Relaxed structures from a DFT study of these cases:
- tetraisopropoxohafnium adsorbed on amorphous Si3N4 with 4.3 NH2 and 4.3 NH per nm²
- the reaction N-H* + Hf(OiPr)4 → N-Hf(OiPr)3* + iPrOH (Hf(OiPr)4 = tetraisopropoxohafnium) on amorphous Si3N4 with 4.3 NH2 and 4.3 NH per nm²

They can include metastable forms and reference structures, such as a clean host or a free molecule. Learned potentials proposed many of the starting structures, and made any amorphous part.

A slab (C12H84HfN92O4Si62), relaxed in r2SCAN+rVV10 with the first 78 atoms held:
255
Lattice="14.8504 0 0 -0.2059 15.6823 0 0 0 32.5" pbc="T T F"
H 13.02 4.703 6
H 5.492 12.544 6
H 11.577 2.737 6.169
H 2.224 5.796 6.18
H 4.048 10.578 6.169
H 9.546 13.637 6.18
H 4.895 0.087 6.398
H 6.408 2.757 6.418
H 12.217 7.928 6.398
H 13.73 10.598 6.418
H 0.223 4.558 6.589
H 7.545 12.399 6.589
H 4.157 3.87 6.727
H 11.479 11.711 6.727
H 0.017 7.137 6.786
H 7.34 14.978 6.786
Si 12.192 3.86 6.898
Si 4.664 11.701 6.898
H 9.923 7.277 7.009
H 2.395 15.118 7.009
H 13.265 0.943 7.178
H 5.736 8.784 7.178
N 12.342 7.451 7.282
N 4.814 15.292 7.282
H 1.965 1.413 7.474
N 8.97 2.868 7.483
N 0.587 4.529 7.536
Si 2.178 5.07 7.478
H 9.287 9.254 7.474
N 1.441 10.709 7.483
N 7.909 12.37 7.536
Si 9.501 12.911 7.478
N 3.631 4.099 7.553
H 8.647 6.42 7.608
H 5.314 6.986 7.606
N 10.953 11.94 7.553
H 1.118 14.262 7.608
H 12.636 14.827 7.606
Si 7.124 2.7 7.714
N 10.98 4.927 7.706
Si 14.446 10.541 7.714
N 3.452 12.768 7.706
N 5.484 6.014 7.828
N 12.807 13.855 7.828
Si 10.975 6.671 7.867
Si 13.918 7.426 7.882
Si 3.447 14.512 7.867
Si 6.389 15.267 7.882
N 8.33 5.551 8.019
N 0.802 13.392 8.019
N 13.073 3.293 8.276
N 5.545 11.134 8.276
N 2.119 1.667 8.433
Si 9.514 4.366 8.401
N 9.441 9.508 8.433
Si 1.986 12.207 8.401
N 6.909 1.189 8.522
Si 13.011 1.568 8.501
N 14.232 9.03 8.522
Si 5.483 9.41 8.501
Si 4.238 5.205 8.708
Si 11.56 13.046 8.708
Si 14.318 4.451 8.774
Si 6.811 5.541 8.783
N 2.79 6.118 8.84
Si 6.79 12.292 8.774
Si 14.133 13.382 8.783
N 10.112 13.959 8.84
Si 9.845 1.893 8.914
N 6.641 3.792 8.904
Si 2.317 9.734 8.914
N 13.964 11.633 8.904
N 11.346 1.037 8.985
N 3.818 8.878 8.985
N 14.023 6.166 9.137
N 6.495 14.007 9.137
N 10.729 7.092 9.543
N 3.201 14.934 9.543
Si 3.124 1.009 9.639
N 14.392 1.109 9.568
Si 0.942 2.161 9.615
Si 10.486 8.885 9.63
N 6.854 8.989 9.568
Si 8.276 10.004 9.612
N 9.848 3.379 9.781
Si 2.892 7.549 9.842
N 2.334 11.241 9.783
Si 10.304 15.398 9.768
N 1.492 8.555 9.878
N 9.065 0.688 9.958
N 4.608 1.68 9.987
Si 5.528 3.079 10.005
N 0.438 3.769 9.993
N 7.793 11.61 9.997
N 11.937 9.611 10.069
Si 12.882 11.05 10.14
Si 7.382 1.052 10.208
Si 14.708 9.006 10.235
N 4.682 4.522 10.34
N 6.433 6.372 10.305
N 11.845 12.431 10.295
N 13.766 14.151 10.398
N 2.104 1.804 10.824
Si 13.85 6.375 10.826
N 9.431 9.63 10.821
Si 6.273 14.138 10.846
Si 7.005 7.845 10.909
Si 14.415 15.638 10.957
N 6.718 2.424 11.115
Si 11.066 6.25 11.097
Si 3.471 14.084 11.142
N 6.372 0.071 11.212
N 14.129 10.424 11.158
N 11.271 15.227 11.195
N 12.569 5.346 11.3
N 13.703 7.988 11.252
N 4.991 13.136 11.305
Si 12.312 13.78 11.266
Si 10.214 3.396 11.429
H 8.46 14.303 11.385
Si 5.768 5.325 11.483
N 3.521 7.347 11.459
Si 2.635 11.212 11.451
Si 4.986 1.037 11.614
Si 0.726 4.335 11.605
N 0.448 5.983 11.581
N 8.433 7.237 11.637
Si 12.265 8.864 11.642
N 10.01 5.063 11.733
Si 8.015 12.09 11.657
N 7.686 13.735 11.716
N 11.753 2.656 11.756
N 4.18 10.447 11.771
N 0.931 15.024 11.774
N 2.453 12.88 11.857
N 3.587 15.538 12.138
Si 12.088 0.961 12.162
N 2.334 4.289 12.208
N 11.095 7.642 12.161
N 13.801 0.777 12.273
Si 2.675 2.605 12.275
N 7.209 4.684 12.297
N 6.165 8.528 12.281
Si 4.419 8.76 12.264
Si 9.956 10.302 12.315
Si 12.769 3.95 12.37
Si 8.553 5.699 12.395
N 1.587 10.288 12.423
Si 5.183 11.731 12.372
N 9.559 11.946 12.412
N 9.123 2.666 12.535
Si 7.459 3.004 12.538
Si 3.138 5.874 12.517
H 0.623 6.462 12.461
N 14.427 3.48 12.595
N 6.845 11.224 12.572
N 4.331 2.292 12.672
N 11.633 10.127 12.665
Si -0.016 10.834 12.698
Si 1.036 13.512 12.719
H 4.779 3.195 12.805
Si 2.203 0.073 12.917
N 4.778 5.479 12.86
Si 9.472 7.826 12.883
N 12.095 13.377 12.931
H 9.43 1.832 13.02
H 2.024 9.719 13.135
N -0.16 12.44 13.097
Si 14.755 1.895 13.289
Si 7.151 9.642 13.287
H 12.982 12.938 13.293
N 1.653 1.674 13.359
N 8.917 9.379 13.382
Si 10.529 12.952 13.412
H 8.573 14.27 13.351
H 11.949 10.059 13.625
N 11.379 0.802 13.758
H 5.211 5.587 13.764
N 2.214 6.468 13.83
N 9.034 6.485 13.884
N 3.897 8.79 13.93
H 14.429 8.83 13.873
N 9.419 14.217 13.933
H 9.865 15.158 13.944
N 6.891 2.268 13.973
N 12.205 4.235 13.995
H 11.243 4.551 14.044
N 14.185 9.81 13.972
N 4.709 12.068 14.012
N 1.671 14.507 14.032
H 3.828 12.565 14.091
H 11.388 1.702 14.23
H 5.909 2.167 14.182
H 2.459 7.382 14.196
H 11.96 0.186 14.323
H 3.948 9.742 14.285
H 12.777 4.889 14.518
H 1.908 5.811 14.531
H 5.42 12.577 14.527
H 9.622 6.075 14.594
H 4.449 8.208 14.551
H 7.433 2.427 14.808
H 12.507 11.499 14.757
H 2.215 14.195 14.819
N 14.172 1.798 14.905
N 6.674 9.57 14.937
H 14.484 10.114 14.891
O 10.635 12.331 14.994
H 5.851 15.305 15.001
H 13.477 2.485 15.167
H 5.882 10.146 15.194
H 7.451 9.785 15.549
H 10.785 9.752 15.45
H 0.047 1.739 15.605
C 11.806 11.654 15.578
O 7.122 14.007 15.924
Hf 8.956 13.454 16.047
C 6.112 14.996 16.022
H 12.726 13.526 16.126
C 11.374 10.329 16.166
H 4.52 13.531 16.194
H 7.785 0.866 16.337
H 12.26 9.751 16.434
H 10.317 1.64 16.515
C 12.444 12.579 16.588
C 4.886 14.418 16.711
H 4.084 15.159 16.736
C 6.859 0.508 16.791
H 11.925 0.936 16.764
H 6.134 1.325 16.807
H 13.35 12.114 16.982
H 10.76 10.486 17.052
O 8.668 11.819 17.07
O 9.819 14.768 17.103
C 11.009 1.258 17.267
H 11.766 12.769 17.424
H 6.76 11.259 17.537
H 8.271 9.259 17.58
H 5.131 14.136 17.738
H 7.074 0.217 17.823
C 10.388 0.096 18.023
H 11.259 2.07 17.953
C 7.749 11.314 18.019
C 8.174 9.919 18.443
H 9.467 0.437 18.515
H 12.061 14.899 18.606
H 7.348 13.256 18.88
H 9.14 9.962 18.952
H 7.443 9.483 19.128
C 11.122 15.206 19.07
C 7.658 12.26 19.207
H 10.671 14.339 19.555
H 8.635 12.342 19.689
H 11.548 0.272 19.833
H 6.937 11.901 19.944
